Relaxed crystal structures

Fe5IrSi2 (P-4m2), relaxed in OFR2:
{"group": "P-4m2", "cell": {"a": 4.002, "c": 5.654}, "sites": [["Fe", "1a", 0, 0, 0], ["Fe", "1b", 0.5, 0.5, 0], ["Fe", "1c", 0.5, 0.5, 0.5], ["Fe", "2g", 0, 0.5, 0.2319], ["Ir", "1d", 0, 0, 0.5], ["Si", "2g", 0, 0.5, 0.7574]]}
